Relaxed surfaces of BeLiP (P4/nmm)

Miller indices refer to the conventional cell with roughly a = 3.6 Å, c = 6.0 Å. A slab's termination, or an adsorbate's site, needn't be the most stable one. Unless it was free, the lattice is the bulk crystal's, which may come from another functional.

A (001) slab (6 Be, 6 Li and 6 P atoms), relaxed in r2SCAN+rVV10:
18
Lattice="3.6017 0 0 0 3.6017 0 0 0 30.2583" pbc="T T F"
Li 2.701 2.701 7.142
P 0.9 0.9 7.821
Be 2.701 0.9 9.146
Be 0.9 2.701 9.146
P 2.701 2.701 10.445
Li 0.9 0.9 11.252
Li 2.701 2.701 13.012
P 0.9 0.9 13.828
Be 2.701 0.9 15.129
Be 0.9 2.701 15.129
P 2.701 2.701 16.431
Li 0.9 0.9 17.246
Li 2.701 2.701 19.006
P 0.9 0.9 19.813
Be 2.701 0.9 21.112
Be 0.9 2.701 21.112
P 2.701 2.701 22.437
Li 0.9 0.9 23.117
